Relaxed structures from a DFT study of these cases:
- a single Ru adatom on bare C54-TiSi2(001)
- a 2-atom Ru cluster on bare C54-TiSi2(001)
- a 3-atom Ru cluster on bare C54-TiSi2(001)

They can include metastable forms and reference structures, such as a clean host or a free molecule. Learned potentials proposed many of the starting structures, and made any amorphous part.

A slab (Ru3Si64Ti32), relaxed in PBEsol with the first 48 atoms held:
99
Lattice="12.5473 0 0 -1.763 12.492 0 0 0 25" pbc="T T F"
Si 4.962 0.254 2
Ti 2.242 0.781 2
Si 12.07 1.307 2
Si 9.447 1.816 2
Ti 6.727 2.342 2
Si 4.008 2.869 2
Si 1.384 3.377 2
Ti 11.212 3.904 2
Si 8.493 4.43 2
Si 5.869 4.938 2
Ti 3.15 5.465 2
Si 0.43 5.992 2
Si 10.354 6.5 2
Ti 7.634 7.027 2
Si 4.915 7.553 2
Si 2.292 8.062 2
Ti -0.428 8.588 2
Si 9.4 9.115 2
Si 6.776 9.623 2
Ti 4.057 10.15 2
Si 1.338 10.676 2
Si -1.286 11.184 2
Ti 8.542 11.711 2
Si 5.822 12.238 2
Ti 0 0 4.127
Si 9.828 0.527 4.127
Si 7.204 1.035 4.127
Ti 4.485 1.562 4.127
Si 1.765 2.088 4.127
Si 11.689 2.596 4.127
Ti 8.97 3.123 4.127
Si 6.25 3.65 4.127
Si 3.627 4.158 4.127
Ti 0.907 4.684 4.127
Si 10.735 5.211 4.127
Si 8.111 5.719 4.127
Ti 5.392 6.246 4.127
Si 2.673 6.773 4.127
Si 0.049 7.281 4.127
Ti 9.877 7.807 4.127
Si 7.158 8.334 4.127
Si 4.534 8.842 4.127
Ti 1.814 9.369 4.127
Si -0.905 9.896 4.127
Si 9.019 10.404 4.127
Ti 6.299 10.93 4.127
Si 3.58 11.457 4.127
Si 0.956 11.965 4.127
Si 3.628 0.474 6.228
Si 8.08 2.066 6.246
Si 4.545 5.074 6.232
Si 1.744 5.864 6.229
Si 10.803 8.843 6.236
Ti 8.076 9.383 6.236
Si 2.756 10.396 6.244
Ti 0.022 10.934 6.204
Si 9.866 11.431 6.228
Ti 4.546 12.466 6.25
Si 0.944 0.982 6.27
Ti 10.771 1.556 6.305
Si 5.414 2.529 6.269
Si -0.062 3.651 6.277
Si 9.885 4.199 6.292
Ti 7.176 4.682 6.33
Si 8.901 6.823 6.291
Si 6.345 7.306 6.283
Si 0.884 8.392 6.292
Si 5.366 9.902 6.28
Si 7.244 11.931 6.269
Ti 2.671 3.127 6.364
Ti 11.655 6.24 6.39
Ti 3.63 7.782 6.388
Ru 3.133 5.425 8.103
Si 11.256 0.072 8.325
Si 2.89 1.37 8.287
Si 0.854 4.673 8.339
Si 5.607 6.105 8.292
Ti 8.663 0.779 8.366
Ti 0.352 2.215 8.401
Si 10.33 3.135 8.437
Si 7.778 3.19 8.35
Ti 9.184 5.511 8.375
Si 11.03 7.76 8.401
Ti 5.91 8.676 8.445
Si 3.143 9.351 8.4
Si 0.455 9.757 8.401
Ti 10.33 10.155 8.356
Si 7.693 10.68 8.392
Si 5.078 11.206 8.418
Ti 2.334 11.739 8.434
Si -0.512 12.078 8.433
Si 6.094 1.15 8.485
Ti 4.904 3.557 8.474
Ti 1.204 7.23 8.501
Si 8.517 8.165 8.46
Si 11.523 5.683 9.258
Si 3.782 7.353 9.329
Ru 2.505 3.252 9.378
Ru 4.428 1.452 9.979
